Relaxed crystal structures

La3SbO4Cl4 (Pmm2), relaxed in HSE06:
{"group": "Pmm2", "cell": {"a": 4.019, "b": 8.011, "c": 7.222}, "sites": [["La", "1a", 0, 0, 0], ["La", "2h", 0.5, 0.2494, 0.3634], ["Sb", "1b", 0, 0.5, 0.0483], ["O", "1c", 0.5, 0, 0.1841], ["O", "1d", 0.5, 0.5, 0.1761], ["O", "2g", 0, 0.2699, 0.1831], ["Cl", "1a", 0, 0, 0.527], ["Cl", "1b", 0, 0.5, 0.5367], ["Cl", "2h", 0.5, 0.2259, 0.8081]]}

LaTiSbO6 (P312), relaxed in HSE06:
{"group": "P312", "cell": {"a": 5.21, "c": 5.182}, "sites": [["La", "1a", 0, 0, 0], ["Ti", "1d", "1/3", "2/3", 0.5], ["Sb", "1f", "2/3", "1/3", 0.5], ["O", "6l", 0.3729, -0.0021, 0.2903]]}

La2TaSbO8 (C2), relaxed in PBEsol:
{"group": "I2", "cell": {"a": 5.66, "b": 11.374, "c": 5.127, "beta": 96.24}, "sites": [["Ta", "2a", 0, 0.095, 0], ["Sb", "2b", 0, 0.905, 0.5], ["La", "2a", 0, 0.6355, 0], ["La", "2b", 0, 0.3629, 0.5], ["O", "4c", 0.2245, 0.0294, 0.7752], ["O", "4c", 0.7709, 0.966, 0.7268], ["O", "4c", 0.1509, 0.2026, 0.2368], ["O", "4c", 0.8469, 0.7912, 0.2595]]}

La2TaSbO8 (Cm), relaxed in HSE06:
{"group": "Cm", "cell": {"a": 14.727, "b": 3.949, "c": 5.62, "beta": 90.38}, "sites": [["Ta", "2a", 0.414, 0, 0], ["Sb", "2a", 0.5845, 0, 0.5064], ["La", "2a", 0.8282, 0, 0.4524], ["La", "2a", 0.1697, 0, 0.9599], ["O", "2a", 0.3357, 0, 0.7335], ["O", "2a", 0.303, 0, 0.2065], ["O", "2a", 0.4686, 0, 0.3446], ["O", "2a", 0.913, 0, 0.0295], ["O", "2a", 0.6628, 0, 0.2297], ["O", "2a", 0.6968, 0, 0.7041], ["O", "2a", 0.529, 0, 0.834], ["O", "2a", 0.0881, 0, 0.5377]]}

La2TaSbO8 (P2), relaxed in HSE06:
{"group": "P2", "cell": {"a": 5.466, "b": 5.751, "c": 5.339, "beta": 97.09}, "sites": [["Ta", "1b", 0, 0.31, 0.5], ["Sb", "1d", 0.5, 0.6583, 0.5], ["La", "1a", 0, 0.7581, 0], ["La", "1c", 0.5, 0.2083, 0], ["O", "2e", 0.2608, 0.4202, 0.2891], ["O", "2e", 0.2453, 0.5552, 0.7157], ["O", "2e", 0.8747, 0.0995, 0.2526], ["O", "2e", 0.6362, 0.8826, 0.7438]]}

La2TaSbO8 (P-1), relaxed in HSE06:
{"group": "P-1", "cell": {"a": 6.428, "b": 5.059, "c": 5.643, "alpha": 90.13, "beta": 104.31, "gamma": 66.7}, "sites": [["Sb", "1d", 0.5, 0, 0], ["Ta", "1h", 0.5, 0.5, 0.5], ["La", "2i", -0.0044, 0.2424, 0.2499], ["O", "2i", 0.1943, 0.3013, 0.9549], ["O", "2i", 0.1971, 0.4976, 0.4561], ["O", "2i", 0.3693, 0.8391, 0.6946], ["O", "2i", 0.3684, 0.789, 0.1919]]}

Pb2LaSbO6 (R3), relaxed in HSE06:
{"group": "R3", "cell": {"a": 6.046, "c": 15.075}, "sites": [["Sb", "3a", 0, 0, 0], ["La", "3a", 0, 0, 0.5088], ["Pb", "3a", 0, 0, 0.2849], ["Pb", "3a", 0, 0, 0.7867], ["O", "9b", 0.2137, 0.3211, 0.0658], ["O", "9b", 0.7921, 0.7171, 0.9128]]}
